Relaxed point defects in Sc2Te3 (Fddd)

Each is one defect in a periodic cell, named by the atoms that it adds and removes. Nearby atoms may have rearranged, and its site needn't be the most stable one. Unless it was free, the lattice is the bulk crystal's, which may come from another functional.

One interstitial H atom (HSc16Te24), relaxed in r2SCAN with the lattice free:
41
Lattice="-0.0283 -8.3336 0.0134 11.7031 0.0399 0.0509 -17.501 -0.08 12.343" pbc="T T T"
H 5.592 -8.178 0.219
Sc 1.322 -7.392 1.025
Te -1.542 -7.347 1.085
Te 4.352 -7.311 1.09
Te -1.496 -3.152 1.062
Te 4.373 -3.165 1.136
Sc 7.293 -3.144 1.138
Te -4.367 -5.271 3.123
Te 1.524 -5.311 3.069
Sc -1.433 -5.242 3.128
Te -4.42 -1.098 3.125
Sc -1.482 -1.094 3.125
Te 1.449 -1.089 3.112
Sc 4.469 -5.186 3.236
Sc 4.365 -1.142 3.24
Te -1.47 -7.311 5.175
Sc 1.445 -7.336 5.173
Te 4.363 -7.343 5.218
Te -7.323 -3.207 5.222
Sc -4.384 -3.185 5.184
Te -1.461 -3.18 5.172
Te -10.231 -1.095 7.241
Te -4.392 -5.263 7.261
Sc -1.466 -5.249 7.272
Te 1.451 -5.246 7.276
Sc -7.314 -1.088 7.295
Te -4.395 -1.119 7.269
Te -13.178 -7.355 9.297
Sc -10.256 -7.337 9.273
Te -7.335 -7.345 9.34
Sc -4.407 -7.342 9.324
Sc -10.272 -3.191 9.28
Te -7.346 -3.184 9.33
Sc -4.421 -3.2 9.301
Te -1.485 -3.127 9.299
Te -10.273 -5.259 11.341
Sc -13.183 -5.207 11.262
Te -4.386 -1.109 11.347
Te -4.387 -5.285 11.387
Te -10.259 -1.107 11.373
Sc -7.307 -1.104 11.368
